Relaxed structures from a DFT study of Co on Si's site in SiC (P63mc); 4H polytype, on the hexagonal site of Si

They can include metastable forms, forms that only their symmetry keeps from distorting, and reference structures, such as a clean host or a free molecule. Many lattices were held, and may come from another functional. Learned potentials proposed many of the starting structures, and made any amorphous part.

A supercell with the defect (80 C, 1 Co and 79 Si atoms, charge -2, net moment 3 μB), relaxed in HSE06:
160
Lattice="-6.1558 10.6622 0 7.6948 -2.6655 -10.0772 -12.3116 -5.3311 0" pbc="T T T"
Si -4.595 2.677 -10.075
Si -1.561 2.678 -10.074
Si -3.078 5.304 -10.075
C -6.156 -5.33 -8.189
C -3.076 -5.331 -8.19
C -7.694 -2.666 -8.188
C -4.616 -2.663 -8.19
C -1.539 -2.665 -8.189
C 1.539 -2.663 -8.187
C 4.616 -2.665 -8.192
C -9.234 0 -8.188
C -6.161 0 -8.193
C -3.075 0.004 -8.195
C 0.001 0.001 -8.186
C 3.075 0.002 -8.193
C -10.774 2.666 -8.188
C -7.698 2.662 -8.193
C -4.632 2.657 -8.167
C -1.523 2.659 -8.165
C 1.541 2.665 -8.186
C -6.152 5.332 -8.195
C -3.077 5.348 -8.166
C 0 5.332 -8.188
Si -3.079 -3.554 -7.55
Si 0 -3.557 -7.559
Si -7.694 -0.889 -7.557
Si -4.617 -0.88 -7.564
Si -1.542 -0.887 -7.559
Si 1.536 -0.889 -7.558
Si 4.612 -0.891 -7.562
Si -9.235 1.779 -7.557
Si -6.159 1.775 -7.551
Si -3.078 1.782 -7.558
Si 3.079 1.776 -7.557
Si -7.688 4.439 -7.564
Si -4.613 4.44 -7.558
Si -1.543 4.441 -7.557
Si 1.536 4.443 -7.559
Si -0.003 7.108 -7.558
Si -4.617 -6.218 -7.549
Si -6.154 -3.554 -7.549
Si 0.001 1.776 -7.549
Si -3.079 7.11 -7.549
C -7.708 -6.225 -5.684
C -9.234 -3.555 -5.662
C -6.156 -3.554 -5.663
C -3.08 -3.554 -5.664
C -10.773 -0.889 -5.661
C -7.697 -0.89 -5.662
C -4.619 -0.875 -5.685
C -1.542 -0.888 -5.663
C 1.533 -0.889 -5.663
C -12.314 1.779 -5.662
C -9.237 1.777 -5.662
C -6.162 1.774 -5.658
C -3.076 1.78 -5.659
C 0.004 1.775 -5.652
C -10.774 4.444 -5.663
C -7.685 4.436 -5.685
C -4.616 4.443 -5.66
C -1.536 4.445 -5.657
C -6.158 7.107 -5.663
C -3.082 7.111 -5.655
Si -6.165 -5.335 -5.014
Si -10.769 -2.666 -5.035
Si -7.686 -2.67 -5.032
Si -4.616 -2.653 -5.016
Si -1.548 -2.669 -5.033
Si -12.311 0.005 -5.037
Si -9.231 0.002 -5.037
Si -6.153 -0.001 -5.034
Si -3.083 0.002 -5.036
Si -0.004 -0.002 -5.035
Si 3.078 -0.004 -5.036
Si -13.854 2.671 -5.034
Si -10.773 2.676 -5.032
Si -7.695 2.67 -5.034
Si -4.619 2.665 -5.04
Si -1.537 2.668 -5.038
Si -9.224 5.327 -5.015
Si -6.157 5.328 -5.037
Si -3.078 5.332 -5.038
Si -4.621 7.996 -5.036
C -4.614 -2.542 -3.194
C -12.423 5.266 -3.193
C -9.125 5.271 -3.194
C -9.261 -5.33 -3.148
C -10.772 -2.665 -3.146
C -7.695 -2.667 -3.148
C -12.306 0.001 -3.147
C -9.235 -0.001 -3.148
C -6.168 0.011 -3.146
C -3.066 0.021 -3.148
C -0.009 -0.001 -3.146
C -13.862 2.643 -3.146
C -7.689 2.65 -3.146
C -10.773 2.668 -3.147
C -4.616 2.664 -3.148
C -1.532 2.673 -3.147
C -6.131 5.332 -3.148
C -3.072 5.324 -3.147
C -7.696 7.996 -3.149
C -4.621 7.995 -3.147
Si -7.683 -4.463 -2.532
Si -10.78 -4.446 -2.521
Si -12.307 -1.772 -2.52
Si -9.224 -1.78 -2.521
Si -6.131 -1.781 -2.532
Si -3.1 -1.779 -2.533
Si -13.851 0.884 -2.521
Si -10.769 0.9 -2.522
Si -7.691 0.89 -2.522
Si -4.618 0.884 -2.525
Si -1.541 0.895 -2.521
Si -15.39 3.554 -2.525
Si -12.322 3.575 -2.532
Si -9.223 3.579 -2.532
Si -6.158 3.555 -2.525
Si -3.078 3.551 -2.522
Co -10.772 6.22 -2.514
Si -7.706 6.201 -2.532
Si -4.61 6.216 -2.522
Si -6.166 8.88 -2.521
C -10.774 -4.443 -0.623
C -12.31 -1.776 -0.623
C -9.231 -1.777 -0.623
C -6.151 -1.776 -0.625
C -13.849 0.887 -0.623
C -10.77 0.89 -0.623
C -7.693 0.889 -0.621
C -4.617 0.888 -0.624
C -1.538 0.891 -0.622
C -15.39 3.553 -0.627
C -12.313 3.555 -0.625
C -9.229 3.557 -0.625
C -6.155 3.555 -0.625
C -3.077 3.553 -0.623
C -13.85 6.216 -0.625
C -7.693 6.217 -0.623
C -4.614 6.219 -0.622
C -9.235 8.886 -0.625
C -6.156 8.885 -0.622
C -10.771 6.22 -0.48
Si -10.77 -2.666 -0.001
Si -7.684 -2.671 -0.013
Si -12.309 0.002 -0.001
Si -9.233 0 -0.003
Si -6.155 -0.009 -0.005
Si -3.081 -0.01 -0.007
Si -0.001 -0.001 -0.002
Si -13.846 2.671 -0.008
Si -10.771 2.677 -0.013
Si -7.702 2.67 -0.006
Si -4.621 2.664 -0.006
Si -1.538 2.665 0
Si -15.383 5.332 -0.007
Si -6.163 5.333 -0.005
Si -3.077 5.331 -0.001
Si -7.704 7.991 -0.011
Si -4.617 7.997 -0.004
